Relaxed point defects in CoVO4 (Cmcm)

Each is one defect in a periodic cell, named by the atoms that it adds and removes. Nearby atoms may have rearranged, and its site needn't be the most stable one. Unless it was free, the lattice is the bulk crystal's, which may come from another functional.

One O vacancy (Co16O63V16, net moment 2 μB), relaxed in r2SCAN+U:
95
Lattice="-10.9014 0 0 5.4507 -8.1278 5.763 0 16.2556 0" pbc="T T T"
Co -5.453 0 0.019
Co -8.197 4.07 0.022
Co -2.706 4.068 0.019
Co -0.001 8.141 0.01
Co -8.166 12.162 0.008
Co -2.732 12.166 0.011
O -5.454 1.893 0.128
O -8.166 5.958 0.137
O -2.733 5.953 0.137
O -5.449 10.001 0.121
O -0.001 10.019 0.139
O -8.165 14.041 0.134
O -2.729 14.047 0.136
V 0.011 3.002 1.276
O 1.282 -0.234 1.45
V -5.45 2.886 1.442
O -6.928 3.917 1.448
O -3.971 3.916 1.446
O -6.707 7.984 1.437
O -4.191 7.981 1.434
V -5.45 10.986 1.444
V -8.153 -1.23 1.458
V -2.755 -1.228 1.464
O -1.297 -0.223 1.464
O -6.716 -0.13 1.451
O -4.193 -0.13 1.452
O -9.46 4.029 1.481
O -1.433 4.011 1.471
V -8.174 6.947 1.458
V -2.725 6.944 1.457
O -1.259 7.994 1.457
O 1.259 7.994 1.457
V 0 11.007 1.459
O -9.42 12.026 1.466
O -6.909 12.034 1.459
O -3.99 12.036 1.459
O -1.481 12.027 1.468
O 0.004 1.793 2.37
O -8.16 -2.221 2.78
O -2.747 -2.218 2.787
O -5.451 1.899 2.759
O -8.161 5.96 2.778
O -2.733 5.952 2.772
O -5.45 9.998 2.762
O 0 10.016 2.773
Co -2.737 -4.092 2.906
Co 2.735 -4.092 2.903
Co -0.003 -0.053 2.851
Co -5.454 0.013 2.884
Co -2.708 4.064 2.894
Co 2.716 4.071 2.899
Co -5.449 8.107 2.876
Co -0.001 8.136 2.905
O -5.454 -1.872 2.99
O -0.003 -1.928 3.037
O -2.681 2.179 2.999
O 2.682 2.184 3.001
O -5.449 6.247 3.042
O 0 6.254 3.029
O -2.734 10.286 3.047
O 2.733 10.286 3.046
V -0.002 -2.92 4.349
V -5.454 -2.849 4.313
O -6.714 0.146 4.323
O -4.191 0.145 4.322
O -1.248 0.14 4.302
O 1.245 0.139 4.296
V -2.715 1.179 4.309
V 2.712 1.18 4.309
O -3.955 4.13 4.314
O 3.962 4.133 4.317
O -1.452 4.187 4.334
O 1.457 4.193 4.336
V -5.446 5.151 4.301
V 0.001 5.249 4.335
O -6.715 8.267 4.303
O -4.174 8.258 4.292
O -1.476 -3.966 4.353
O 1.473 -3.964 4.35
O -4.019 -3.934 4.356
O 4.012 -3.937 4.353
O -1.269 8.279 4.356
O 1.268 8.278 4.356
V -2.756 9.303 4.366
V 2.752 9.303 4.365
O -5.452 -1.872 5.635
O 0 -1.903 5.642
O -2.708 2.15 5.639
O 2.707 2.151 5.639
O -2.93 -5.953 5.702
O 2.908 -5.953 5.697
O -5.438 5.952 5.698
O 0 6.239 5.653
Co 0 -0.012 5.753
Co 5.439 7.96 5.757
